Relaxed point defects in TiGeTe6 (C2/m)

Each is one defect in a periodic cell, named by the atoms that it adds and removes. Nearby atoms may have rearranged, and its site needn't be the most stable one. Unless it was free, the lattice is the bulk crystal's, which may come from another functional.

Ge in place of one Te atom (Ge11Te59Ti10, charge -1, atomic moments summing to 0.7 μB), loosely relaxed in r2SCAN+rVV10:
80
Lattice="-7.1444 9.7897 0.0392 -7.1444 -9.7897 0.0392 -4.4565 0 17.0584" pbc="T T T"
Te -5.021 -3.91 0.339
Te -5.012 3.894 0.342
Te -12.083 -1.965 0.374
Te -4.913 -0.013 0.379
Te -12.086 1.947 0.375
Te -6.365 -5.882 1.994
Te -6.38 -1.957 1.997
Te -13.484 -0.016 2.024
Te -6.368 1.92 1.99
Te -6.363 5.852 1.997
Te -10.54 -5.902 3.117
Te -10.523 -1.967 3.113
Te -3.393 -0.009 3.09
Te -10.525 1.946 3.114
Te -10.538 5.88 3.112
Te -7.041 -3.936 4.343
Te -7.037 3.93 4.343
Te -7.024 -7.849 4.351
Ti -4.926 -1.959 4.449
Te -7.054 -0.005 4.373
Te -7.024 7.841 4.357
Ti -12.047 -3.924 4.481
Ti -12.044 -0.011 4.495
Ti -4.926 1.942 4.452
Ti -12.047 3.91 4.479
Te -10.493 -5.884 5.939
Te -10.484 -1.966 5.947
Te -3.372 -0.005 5.934
Te -10.486 1.956 5.947
Te -10.488 5.873 5.932
Ge -12.929 -3.923 6.993
Ge -5.805 -1.969 6.959
Ge -12.928 -0.007 7.011
Ge -5.805 1.952 6.962
Ge -12.931 3.908 6.988
Te -7.432 -3.932 7.907
Te -7.43 -0.007 7.927
Te -7.431 3.92 7.907
Te -14.552 -1.975 7.978
Te -14.553 1.966 7.968
Te -11.32 -3.941 9.19
Te -4.203 -1.971 9.174
Te -11.326 -0.011 9.227
Te -4.199 1.95 9.173
Te -11.325 3.92 9.191
Ge -5.823 -3.947 10.134
Ge -5.83 -0.007 10.147
Ge -5.82 3.93 10.132
Ge -12.974 -1.944 10.21
Ge -12.978 1.927 10.206
Te -15.223 -0.012 11.109
Te -8.268 -5.915 11.224
Te -8.267 -1.971 11.196
Te -8.264 1.956 11.195
Te -8.266 5.897 11.223
Ti -6.686 -3.935 12.631
Ti -6.686 3.924 12.628
Te -11.703 -7.854 12.745
Te -11.725 -3.962 12.738
Ti -13.828 -1.918 12.748
Ti -6.686 -0.005 12.656
Ti -13.823 1.909 12.747
Te -11.726 3.941 12.727
Te -11.705 7.832 12.746
Te -11.733 -0.01 12.837
Te -8.177 -5.888 14.049
Te -8.187 -1.974 14.034
Te -8.183 1.969 14.035
Te -8.182 5.88 14.048
Te -15.4 0.001 14.199
Te -12.308 -5.811 15.049
Te -12.299 5.807 15.049
Te -5.222 -0.002 15.101
Te -12.409 -1.832 15.341
Te -12.409 1.824 15.344
Ge -13.994 -0.006 16.59
Te -6.568 -1.993 16.736
Te -6.582 1.973 16.737
Te -13.7 -3.937 16.808
Te -13.702 3.925 16.806

Ge in place of one Te atom (Ge11Te59Ti10, charge -3, atomic moments summing to 0.6 μB), loosely relaxed in r2SCAN+rVV10:
80
Lattice="-7.1444 9.7897 0.0392 -7.1444 -9.7897 0.0392 -4.4565 0 17.0584" pbc="T T T"
Te -5.031 -3.93 0.338
Te -5.048 3.874 0.33
Te -11.87 -1.988 0.405
Te -4.865 -0.016 0.381
Te -12.2 1.95 0.408
Te -6.368 -1.946 1.969
Te -13.557 -0.042 2.027
Te -6.387 1.902 1.99
Te -6.336 5.859 1.984
Te -6.419 -5.867 2.053
Te -10.559 -5.901 3.089
Te -10.555 -1.95 3.099
Te -3.403 -0.007 3.081
Te -10.599 1.962 3.069
Te -10.566 5.885 3.089
Te -7.05 3.935 4.32
Te -7.048 -7.784 4.429
Te -7.059 -3.902 4.358
Ti -4.936 -1.958 4.44
Te -7.058 0.005 4.377
Ti -4.933 1.947 4.441
Te -7.049 7.837 4.374
Ti -12.048 -3.923 4.475
Ti -12.092 0.006 4.48
Ti -12.063 3.924 4.499
Te -10.492 -5.878 5.915
Te -3.375 -0.004 5.936
Te -10.495 1.956 5.923
Te -10.486 5.886 5.925
Te -10.536 -1.96 5.984
Ge -12.92 -3.919 6.983
Ge -5.808 -1.969 6.958
Ge -12.927 -0.003 7.013
Ge -5.807 1.946 6.953
Ge -12.922 3.902 7.006
Te -7.434 -3.928 7.913
Te -7.44 -0.005 7.909
Te -7.433 3.913 7.903
Te -14.53 -1.977 7.982
Te -14.544 1.975 7.989
Te -11.31 -3.957 9.166
Te -4.2 -1.966 9.169
Te -11.333 0.006 9.23
Te -4.198 1.94 9.17
Te -11.304 3.933 9.202
Ge -5.815 -3.944 10.129
Ge -5.828 -0.002 10.142
Ge -5.813 3.935 10.122
Ge -12.975 -1.926 10.225
Ge -12.98 1.924 10.232
Te -15.178 -0.019 11.052
Te -8.265 -5.923 11.239
Te -8.26 -1.974 11.196
Te -8.255 1.951 11.212
Te -8.235 5.903 11.2
Ti -6.676 -3.935 12.626
Ti -6.656 3.914 12.623
Te -11.686 -7.914 12.704
Te -11.705 -3.967 12.704
Ti -6.674 -0.013 12.652
Te -11.714 3.931 12.72
Te -11.691 7.815 12.729
Ti -13.842 -1.906 12.771
Ti -13.833 1.886 12.77
Te -11.699 -0.026 12.856
Te -8.174 5.853 14.041
Te -8.157 -5.883 14.066
Te -8.153 -1.987 14.058
Te -8.127 1.971 14.07
Te -15.391 0.002 14.279
Te -12.251 -5.766 15.012
Te -12.289 5.793 15.032
Te -5.197 -0.007 15.086
Te -12.377 1.801 15.312
Te -12.444 -1.859 15.37
Ge -14.013 0.001 16.597
Te -6.603 -1.99 16.739
Te -6.509 1.987 16.723
Te -13.868 -3.925 16.809
Te -13.667 3.915 16.803

Te in place of one Ti atom (Ge10Te61Ti9, charge +2), relaxed in r2SCAN+rVV10:
80
Lattice="-7.1444 9.7897 0.0392 -7.1444 -9.7897 0.0392 -4.4565 0 17.0584" pbc="T T T"
Te -11.93 -2.107 0.338
Te -5.02 -0.009 0.341
Te -11.929 2.112 0.345
Te -5.013 -3.876 0.35
Te -4.98 3.863 0.351
Te -13.593 -0.009 1.245
Te -6.441 -1.93 1.938
Te -6.438 1.917 1.947
Te -6.402 5.834 2.04
Te -6.413 -5.854 2.057
Te -10.592 -5.939 3.082
Te -3.407 -0.012 3.122
Te -10.616 5.931 3.083
Te -10.488 -2.107 3.259
Te -10.495 2.099 3.271
Te -12.586 -0.01 3.971
Te -7.117 3.898 4.333
Te -7.242 -7.572 4.375
Te -7.12 -3.896 4.354
Ti -5.002 -1.941 4.445
Te -7.089 0.01 4.359
Ti -4.991 1.936 4.438
Te -7.253 7.561 4.358
Ti -12.082 -4.038 4.528
Ti -12.087 4.031 4.541
Te -10.525 -5.98 5.945
Te -3.425 0.002 5.926
Te -10.538 5.986 5.947
Te -10.428 -2.167 6.05
Te -10.442 2.173 6.064
Ge -12.904 -3.913 7.044
Ge -5.865 -1.969 6.966
Ge -5.863 1.98 6.954
Ge -12.324 0.006 7.075
Ge -12.91 3.921 7.066
Te -14.377 -1.844 7.936
Te -7.446 -3.95 7.995
Te -7.467 0.008 7.955
Te -14.379 1.855 7.961
Te -7.449 3.962 7.973
Te -4.2 -1.956 9.141
Te -4.208 1.951 9.132
Te -11.288 -3.942 9.243
Te -11.277 3.924 9.248
Te -11.119 -0.012 9.533
Ge -5.811 -0.001 10.125
Ge -5.804 3.911 10.143
Ge -5.79 -3.922 10.152
Ge -12.907 -1.964 10.209
Ge -12.893 1.947 10.223
Te -8.243 -5.891 11.21
Te -8.237 -1.988 11.19
Te -15.369 -0.004 11.229
Te -8.245 1.959 11.189
Te -8.257 5.877 11.206
Ti -6.666 -3.926 12.646
Ti -6.69 -0.009 12.624
Ti -6.681 3.917 12.636
Ti -13.825 -1.961 12.705
Ti -13.824 1.952 12.71
Te -11.68 7.814 12.748
Te -11.686 -7.823 12.754
Te -11.694 -3.9 12.797
Te -11.693 -0.008 12.821
Te -11.691 3.884 12.821
Te -8.208 -5.856 14.005
Te -8.198 -1.962 13.999
Te -8.204 1.948 13.993
Te -8.212 5.852 14.002
Te -15.354 -0.001 14.062
Te -5.229 0.006 15.038
Te -12.356 -5.891 15.093
Te -12.34 5.9 15.108
Te -12.389 -1.968 15.164
Te -12.382 1.967 15.174
Te -6.57 -1.948 16.734
Te -6.556 1.948 16.74
Te -13.81 -0.005 16.822
Te -13.689 -3.941 16.853
Te -13.667 3.936 16.856

Te in place of one Ti atom (Ge10Te61Ti9, charge -2), relaxed in r2SCAN+rVV10:
80
Lattice="-7.1444 9.7897 0.0392 -7.1444 -9.7897 0.0392 -4.4565 0 17.0584" pbc="T T T"
Te -4.963 -3.828 0.345
Te -12.215 -2.091 0.386
Te -5.015 -0.01 0.356
Te -11.658 2.068 0.394
Te -5.011 3.88 0.385
Te -13.898 -0.138 1.396
Te -6.287 -5.931 1.962
Te -6.448 -1.957 2.026
Te -6.419 1.9 1.975
Te -6.484 5.766 2.146
Te -10.601 -5.953 3.099
Te -10.532 -2.171 3.149
Te -3.427 -0.03 3.09
Te -10.598 5.927 3.077
Te -10.486 2.038 3.239
Te -12.545 -0.06 3.899
Te -7.214 -7.596 4.322
Te -7.123 -3.924 4.3
Ti -4.981 -1.959 4.447
Te -7.115 -0.026 4.373
Ti -4.985 1.91 4.445
Te -7.123 3.845 4.406
Ti -12.068 4.004 4.51
Te -7.237 7.498 4.518
Ti -12.089 -4.069 4.571
Te -3.416 -0.021 5.914
Te -10.554 5.955 5.948
Te -10.535 -6.004 5.958
Te -10.406 -2.205 5.978
Te -10.475 2.167 6.11
Ge -5.881 -1.971 6.939
Ge -12.472 0.03 6.998
Ge -5.872 1.957 6.954
Ge -12.936 3.897 7.011
Ge -12.928 -3.893 7.067
Te -7.496 -0.002 7.899
Te -7.456 -3.93 7.963
Te -14.44 1.909 8.015
Te -7.443 3.929 7.987
Te -14.458 -1.93 8.053
Te -4.221 -1.924 9.117
Te -4.214 1.963 9.142
Te -11.299 3.96 9.208
Te -11.259 -3.907 9.256
Te -11.148 0.013 9.424
Ge -5.814 -3.904 10.13
Ge -5.854 0.006 10.1
Ge -5.789 3.944 10.145
Ge -12.864 -1.93 10.231
Ge -12.877 1.974 10.221
Te -8.171 -5.872 11.178
Te -8.231 -1.96 11.211
Te -15.308 0.029 11.242
Te -8.235 2.023 11.181
Te -8.217 5.934 11.234
Ti -6.683 0.037 12.599
Te -11.658 7.967 12.638
Te -11.662 -7.774 12.707
Ti -6.59 -3.868 12.657
Ti -13.769 -1.931 12.733
Ti -13.786 2.001 12.734
Ti -6.641 3.948 12.657
Te -11.652 -3.89 12.8
Te -11.645 3.939 12.758
Te -11.638 0.039 12.878
Te -8.166 -5.787 14.013
Te -8.142 1.99 14.04
Te -8.153 5.891 14.043
Te -8.084 -1.934 14.076
Te -15.31 0.026 14.081
Te -5.118 0.021 14.935
Te -12.335 -5.87 15.14
Te -12.208 5.801 15.1
Te -12.308 -1.956 15.162
Te -12.407 2.009 15.228
Te -6.462 -1.965 16.66
Te -6.615 1.952 16.711
Te -13.781 -0.009 16.806
Te -13.95 3.977 16.834
Te -13.647 -3.915 16.861

Te in place of one Ti atom (Ge10Te61Ti9, charge -4), relaxed in r2SCAN+rVV10:
80
Lattice="-7.1444 9.7897 0.0392 -7.1444 -9.7897 0.0392 -4.4565 0 17.0584" pbc="T T T"
Te -4.99 -3.886 0.339
Te -5.103 -0.022 0.323
Te -4.973 3.846 0.344
Te -11.845 -2.036 0.379
Te -11.836 1.997 0.392
Te -14.162 -0.124 1.447
Te -6.372 -5.918 2.023
Te -6.492 -1.964 2.006
Te -6.461 1.928 1.984
Te -6.378 5.855 2.02
Te -3.513 -0.021 3.034
Te -10.66 5.936 3.046
Te -10.628 -5.966 3.065
Te -10.586 -2.077 3.202
Te -10.594 2.034 3.236
Te -12.746 -0.039 3.883
Te -7.166 -3.89 4.335
Te -7.139 3.863 4.33
Ti -5.02 -1.953 4.43
Te -7.153 -0.013 4.358
Ti -5.01 1.921 4.429
Te -7.268 -7.481 4.491
Ti -12.094 -4.054 4.535
Ti -12.099 4.024 4.54
Te -7.286 7.418 4.529
Te -10.552 -5.989 5.944
Te -3.438 -0.009 5.878
Te -10.561 5.971 5.942
Te -10.427 -2.19 6.071
Te -10.436 2.18 6.102
Ge -5.883 -1.972 6.942
Ge -5.895 1.955 6.937
Ge -12.318 0.003 6.971
Ge -12.899 -3.896 7.055
Ge -12.905 3.894 7.058
Te -7.507 -0.008 7.878
Te -7.444 -3.928 7.979
Te -14.404 -1.903 8.017
Te -14.404 1.896 8.028
Te -7.448 3.93 7.97
Te -4.213 -1.939 9.109
Te -4.217 1.944 9.111
Te -11.254 3.953 9.25
Te -11.244 -3.932 9.251
Te -11.084 0.009 9.459
Ge -5.859 0.006 10.092
Ge -5.795 3.935 10.135
Ge -5.799 -3.912 10.153
Ge -12.834 -1.94 10.219
Ge -12.837 1.959 10.224
Te -8.14 -5.884 11.158
Te -8.214 -1.98 11.221
Te -15.264 0.006 11.21
Te -8.203 2.001 11.192
Te -8.153 5.906 11.164
Te -11.64 -7.901 12.606
Ti -6.659 0.017 12.598
Te -11.638 7.917 12.618
Ti -6.575 -3.868 12.691
Ti -13.754 -1.966 12.725
Ti -13.75 1.987 12.727
Ti -6.571 3.912 12.671
Te -11.621 -3.924 12.756
Te -11.628 3.953 12.781
Te -11.625 0.009 12.928
Te -8.172 -5.824 13.992
Te -15.288 0.014 14.049
Te -8.169 5.846 13.998
Te -8.053 -1.929 14.132
Te -8.054 1.98 14.111
Te -4.999 0.032 14.876
Te -12.225 -5.774 15.159
Te -12.413 -2.005 15.229
Te -12.42 2 15.234
Te -12.24 5.791 15.185
Te -6.467 -1.936 16.713
Te -6.47 1.983 16.667
Te -13.865 -0.001 16.815
Te -14.049 -3.894 16.872
Te -14.058 3.921 16.852

Te in place of one Ti atom (Ge10Te61Ti9, charge -6), relaxed in r2SCAN+rVV10:
80
Lattice="-7.1444 9.7897 0.0392 -7.1444 -9.7897 0.0392 -4.4565 0 17.0584" pbc="T T T"
Te -5.147 -3.922 0.359
Te -11.695 -2.059 0.355
Te -5.15 -0.034 0.362
Te -11.709 2.043 0.353
Te -5.087 3.864 0.361
Te -14.027 -0.072 1.396
Te -6.532 1.938 2.048
Te -6.473 5.902 2.021
Te -6.537 -5.95 2.055
Te -6.553 -1.975 2.069
Te -10.699 -5.945 3.026
Te -3.54 -0.018 3.002
Te -10.741 5.914 3.001
Te -10.612 -2.097 3.191
Te -10.64 2.084 3.182
Te -12.74 -0.022 3.849
Te -7.156 -0.003 4.399
Ti -5.007 1.922 4.444
Te -7.165 3.787 4.445
Te -7.32 -7.484 4.511
Ti -12.165 -4.063 4.518
Te -7.181 -3.781 4.495
Ti -5.013 -1.947 4.451
Ti -12.184 4.047 4.526
Te -7.327 7.432 4.508
Te -10.555 -5.955 5.929
Te -3.384 -0.003 5.869
Te -10.56 5.944 5.922
Te -10.511 -2.164 6.09
Te -10.521 2.15 6.094
Ge -5.857 1.954 6.947
Ge -12.926 -3.91 7.04
Ge -5.839 -1.97 6.959
Ge -12.392 0.006 6.963
Ge -12.923 3.908 7.056
Te -7.483 -0.006 7.886
Te -7.452 3.9 7.941
Te -7.44 -3.894 7.969
Te -14.441 -1.938 8.042
Te -14.436 1.936 8.064
Te -4.17 -1.925 9.146
Te -4.186 1.933 9.128
Te -11.257 -3.963 9.221
Te -11.256 3.976 9.236
Te -11.114 0 9.413
Ge -5.787 -3.894 10.146
Ge -5.839 0.003 10.094
Ge -5.799 3.915 10.12
Ge -12.837 -1.959 10.211
Ge -12.831 1.969 10.224
Te -8.104 -5.887 11.176
Te -8.203 -1.976 11.221
Te -15.186 0.008 11.19
Te -8.198 1.984 11.199
Te -8.122 5.906 11.178
Te -11.611 -7.922 12.605
Ti -6.644 0.013 12.604
Te -11.6 7.934 12.629
Te -11.583 -4.002 12.677
Ti -6.548 -3.859 12.679
Ti -13.678 -1.985 12.741
Ti -13.683 2.002 12.745
Ti -6.555 3.89 12.653
Te -11.579 4.02 12.725
Te -11.582 0.015 12.893
Te -8.091 -5.811 14.028
Te -8.078 5.839 14.033
Te -15.241 0.011 14.052
Te -8.012 1.977 14.144
Te -8.01 -1.937 14.158
Te -4.989 0.034 14.885
Te -12.133 -5.769 15.083
Te -12.157 5.81 15.13
Te -12.327 -1.947 15.26
Te -12.341 1.976 15.26
Te -6.448 -1.938 16.706
Te -6.444 2.011 16.676
Te -13.886 -3.916 16.839
Te -14.052 0.018 16.842
Te -13.916 3.951 16.834

Te in place of one Ti atom (Ge10Te61Ti9, charge +1, atomic moments summing to 0.7 μB), relaxed in r2SCAN+rVV10:
80
Lattice="-7.1444 9.7897 0.0392 -7.1444 -9.7897 0.0392 -4.4565 0 17.0584" pbc="T T T"
Te -11.941 -2.114 0.329
Te -5.025 -0.008 0.345
Te -11.947 2.114 0.336
Te -5.017 3.865 0.349
Te -5.031 -3.881 0.359
Te -13.574 -0.007 1.258
Te -6.436 -1.926 1.969
Te -6.429 1.916 1.972
Te -6.423 -5.85 2.083
Te -6.407 5.833 2.065
Te -10.607 -5.944 3.081
Te -3.418 -0.01 3.11
Te -10.616 5.931 3.084
Te -10.468 -2.124 3.237
Te -10.473 2.11 3.248
Te -12.529 -0.013 3.963
Te -7.126 -3.911 4.348
Te -7.117 3.909 4.34
Te -7.225 -7.601 4.385
Ti -4.994 -1.94 4.444
Te -7.107 0.001 4.371
Ti -4.99 1.927 4.443
Te -7.238 7.587 4.368
Ti -12.074 -4.033 4.533
Ti -12.076 4.022 4.543
Te -10.531 -5.982 5.938
Te -3.427 -0.002 5.924
Te -10.539 5.982 5.945
Te -10.416 -2.176 6.043
Te -10.425 2.17 6.053
Ge -12.914 -3.907 7.041
Ge -5.868 -1.972 6.959
Ge -12.402 0.003 7.038
Ge -5.869 1.972 6.954
Ge -12.917 3.906 7.053
Te -7.469 0.001 7.949
Te -7.442 -3.948 7.986
Te -14.411 -1.879 7.972
Te -14.412 1.882 7.989
Te -7.448 3.951 7.975
Te -4.205 -1.952 9.136
Te -4.208 1.95 9.133
Te -11.283 -3.934 9.236
Te -11.277 3.926 9.239
Te -11.141 -0.005 9.477
Ge -5.789 -3.923 10.146
Ge -5.816 0.001 10.122
Ge -5.798 3.919 10.139
Ge -12.897 -1.957 10.212
Ge -12.888 1.952 10.221
Te -8.236 -5.894 11.211
Te -8.237 -1.985 11.19
Te -15.359 -0.001 11.232
Te -8.242 1.97 11.188
Te -8.245 5.887 11.208
Ti -6.663 -3.922 12.643
Ti -6.689 -0.002 12.623
Ti -6.671 3.92 12.637
Te -11.682 -7.824 12.747
Ti -13.816 -1.958 12.71
Ti -13.815 1.959 12.715
Te -11.679 7.817 12.745
Te -11.685 -3.908 12.801
Te -11.684 -0.008 12.83
Te -11.682 3.897 12.815
Te -8.202 -5.852 14.008
Te -8.189 -1.96 14.005
Te -8.194 1.958 13.999
Te -8.205 5.853 14.005
Te -15.352 0.003 14.062
Te -5.234 0.004 15.036
Te -12.359 -5.881 15.099
Te -12.35 5.891 15.105
Te -12.384 -1.962 15.168
Te -12.379 1.962 15.174
Te -6.575 -1.946 16.735
Te -6.567 1.947 16.736
Te -13.799 -0.005 16.815
Te -13.684 -3.937 16.86
Te -13.668 3.935 16.859

Te in place of one Ti atom (Ge10Te61Ti9, charge -5, atomic moments summing to 0.6 μB), relaxed in r2SCAN+rVV10:
80
Lattice="-7.1444 9.7897 0.0392 -7.1444 -9.7897 0.0392 -4.4565 0 17.0584" pbc="T T T"
Te -5.136 -0.024 0.346
Te -5.088 -3.903 0.357
Te -11.742 -2.061 0.364
Te -11.734 2.034 0.368
Te -5.061 3.859 0.358
Te -14.075 -0.087 1.422
Te -6.535 -1.959 2.038
Te -6.511 1.931 2.015
Te -6.451 5.883 2.034
Te -6.481 -5.921 2.056
Te -10.675 -5.95 3.041
Te -3.529 -0.02 3.018
Te -10.706 5.925 3.022
Te -10.602 -2.092 3.194
Te -10.621 2.069 3.2
Te -12.74 -0.026 3.863
Te -7.179 -3.834 4.42
Ti -5.022 -1.951 4.44
Te -7.159 -0.007 4.381
Ti -5.012 1.921 4.435
Te -7.159 3.823 4.388
Te -7.3 -7.478 4.512
Ti -12.142 -4.055 4.528
Ti -12.145 4.038 4.536
Te -7.314 7.433 4.523
Te -10.558 -5.97 5.931
Te -3.413 -0.008 5.87
Te -10.562 5.96 5.932
Te -10.471 -2.181 6.083
Te -10.478 2.168 6.098
Ge -5.878 1.957 6.941
Ge -5.865 -1.973 6.951
Ge -12.349 0.006 6.968
Ge -12.91 -3.901 7.051
Ge -12.908 3.901 7.061
Te -7.493 -0.006 7.886
Te -7.44 -3.914 7.978
Te -14.417 -1.917 8.031
Te -7.45 3.915 7.954
Te -14.413 1.914 8.05
Te -4.19 -1.931 9.123
Te -4.2 1.94 9.118
Te -11.245 -3.949 9.234
Te -11.246 3.968 9.243
Te -11.094 0.005 9.433
Ge -5.845 0.005 10.095
Ge -5.794 3.928 10.126
Ge -5.785 -3.903 10.151
Ge -12.83 -1.949 10.217
Ge -12.826 1.965 10.226
Te -8.109 -5.887 11.169
Te -8.2 -1.976 11.223
Te -15.211 0.008 11.19
Te -8.197 1.991 11.197
Te -8.131 5.91 11.173
Te -11.618 -7.906 12.602
Ti -6.645 0.017 12.604
Te -11.611 7.93 12.62
Te -11.594 -3.974 12.708
Ti -6.551 -3.859 12.683
Ti -13.702 -1.976 12.736
Ti -13.704 1.994 12.738
Ti -6.56 3.902 12.655
Te -11.594 3.99 12.749
Te -11.593 0.011 12.916
Te -8.114 -5.815 14.011
Te -15.262 0.012 14.045
Te -8.106 5.843 14.018
Te -8.024 1.982 14.131
Te -8.019 -1.931 14.15
Te -4.988 0.034 14.885
Te -12.165 -5.77 15.105
Te -12.176 5.798 15.145
Te -12.364 -1.962 15.254
Te -12.383 1.983 15.258
Te -6.442 -1.938 16.705
Te -6.443 1.996 16.673
Te -13.943 -3.92 16.85
Te -14.013 0.009 16.832
Te -13.962 3.953 16.84

Te in place of one Ge atom (Ge9Te61Ti10, charge +2), relaxed in r2SCAN+rVV10:
80
Lattice="-7.1444 9.7897 0.0392 -7.1444 -9.7897 0.0392 -4.4565 0 17.0584" pbc="T T T"
Te -5.003 -3.922 0.328
Te -4.982 -0.007 0.347
Te -4.992 3.911 0.329
Te -12.169 -1.977 0.378
Te -12.171 1.967 0.378
Te -6.421 -5.855 1.989
Te -6.367 -1.952 2.001
Te -13.582 -0.009 1.973
Te -6.356 1.932 2.003
Te -6.421 5.835 1.988
Te -10.606 -1.953 3.004
Te -10.61 1.939 3.008
Te -10.544 -5.886 3.104
Te -3.389 -0.009 3.087
Te -10.547 5.864 3.096
Te -7.078 -7.827 4.296
Te -7.059 -3.915 4.344
Te -7.057 -0.001 4.342
Te -7.055 3.914 4.347
Te -7.08 7.818 4.295
Ti -12.073 -3.928 4.442
Ti -4.915 -1.963 4.437
Ti -12.103 -0.01 4.354
Ti -4.913 1.946 4.444
Ti -12.077 3.914 4.444
Te -10.493 -5.877 5.933
Te -10.481 -1.989 5.892
Te -3.354 -0.007 5.913
Te -10.487 1.978 5.892
Te -10.497 5.869 5.926
Ge -5.794 -1.957 6.946
Ge -5.793 1.946 6.949
Ge -12.916 -3.966 6.971
Te -12.689 -0.009 7.042
Ge -12.921 3.955 6.972
Te -7.421 -3.922 7.93
Te -7.422 -0.003 7.934
Te -7.417 3.917 7.927
Te -14.552 -1.98 7.999
Te -14.552 1.973 7.996
Te -11.324 -3.91 9.193
Te -4.177 -1.965 9.151
Te -4.173 1.963 9.153
Te -11.329 3.91 9.192
Te -11.24 0.001 9.81
Ge -5.799 -3.913 10.137
Ge -5.79 0.002 10.128
Ge -5.794 3.915 10.135
Ge -12.998 -2.043 10.258
Ge -13 2.047 10.257
Te -8.281 -5.854 11.22
Te -8.22 -1.963 11.177
Te -8.219 1.966 11.175
Te -8.282 5.857 11.217
Te -15.389 0.002 11.288
Ti -6.682 -3.913 12.646
Ti -6.662 0.006 12.641
Ti -6.684 3.92 12.641
Ti -13.846 -1.984 12.743
Te -11.71 0.003 12.702
Ti -13.843 1.998 12.744
Te -11.671 -7.825 12.771
Te -11.702 -3.909 12.793
Te -11.698 3.909 12.793
Te -11.674 7.823 12.773
Te -8.219 -5.839 14.042
Te -8.2 -1.939 13.996
Te -8.2 1.952 13.996
Te -8.219 5.85 14.036
Te -15.302 0.01 14.13
Te -12.339 -5.917 15.084
Te -5.225 0.007 15.09
Te -12.334 5.927 15.089
Te -12.341 -2.002 15.201
Te -12.343 2.011 15.203
Te -6.593 -1.953 16.734
Te -6.601 1.96 16.734
Te -13.721 -3.928 16.771
Te -13.722 0 16.835
Te -13.724 3.932 16.775

Te in place of one Ge atom (Ge9Te61Ti10, charge -2), relaxed in r2SCAN+rVV10:
80
Lattice="-7.1444 9.7897 0.0392 -7.1444 -9.7897 0.0392 -4.4565 0 17.0584" pbc="T T T"
Te -4.59 -3.857 0.31
Te -11.988 -1.995 0.311
Te -4.969 0.029 0.323
Te -12.166 2.069 0.327
Te -4.852 3.853 0.324
Te -13.419 -0.025 1.834
Te -6.286 -1.99 1.88
Te -6.274 5.82 1.894
Te -6.473 -5.806 2.028
Te -6.374 1.952 1.992
Te -3.415 -0.009 3.099
Te -10.586 2.016 3.073
Te -10.567 5.844 3.113
Te -10.546 -5.911 3.159
Te -10.512 -1.99 3.174
Te -7.14 -7.789 4.184
Te -7.129 7.719 4.17
Te -7.121 -3.915 4.347
Te -7.107 -0.009 4.264
Te -7.097 3.919 4.29
Ti -4.973 -1.983 4.404
Ti -12.093 0.034 4.385
Ti -4.977 1.937 4.446
Ti -12.105 -3.941 4.498
Ti -12.131 3.92 4.481
Te -3.487 -0.023 5.92
Te -10.627 1.898 5.911
Te -10.579 -5.869 5.986
Te -10.658 -1.886 5.967
Te -10.617 5.87 6.007
Te -14.126 -0.011 6.364
Ge -5.89 -1.97 6.908
Ge -5.9 1.936 6.92
Ge -13.051 -3.902 7.028
Ge -12.979 3.904 7.021
Te -7.454 -3.922 7.936
Te -7.519 -0.015 7.896
Te -7.481 3.866 7.888
Te -14.668 2.134 8.236
Te -7.661 7.415 8.353
Te -4.27 -1.927 9.118
Te -4.272 1.96 9.133
Te -11.351 -3.934 9.19
Te -11.338 -0.038 9.221
Te -11.316 3.93 9.194
Ge -5.827 -3.915 10.14
Ge -5.899 0.008 10.108
Ge -5.867 3.921 10.122
Ge -12.903 -1.928 10.219
Ge -12.831 1.899 10.209
Te -8.22 -5.871 11.235
Te -8.215 -1.969 11.185
Te -8.269 1.976 11.236
Te -15.364 0.014 11.276
Te -8.3 5.943 11.257
Ti -6.638 0.027 12.644
Ti -6.684 3.944 12.648
Te -11.677 -7.726 12.672
Ti -6.636 -3.876 12.673
Ti -13.82 -1.975 12.745
Ti -13.789 1.989 12.703
Te -11.65 7.883 12.684
Te -11.678 -3.901 12.781
Te -11.644 0.011 12.843
Te -11.646 3.955 12.791
Te -8.13 -5.84 14.069
Te -8.137 -1.906 14.052
Te -15.302 0.032 14.091
Te -8.095 1.959 14.091
Te -8.21 5.854 14.07
Te -5.067 -0.06 15.021
Te -12.308 -5.857 15.094
Te -12.3 1.919 15.095
Te -12.358 -1.98 15.177
Te -12.335 5.892 15.166
Te -6.685 -1.901 16.717
Te -6.435 1.913 16.735
Te -13.648 0.022 16.829
Te -13.706 3.947 16.817
Te -13.599 -3.952 16.92
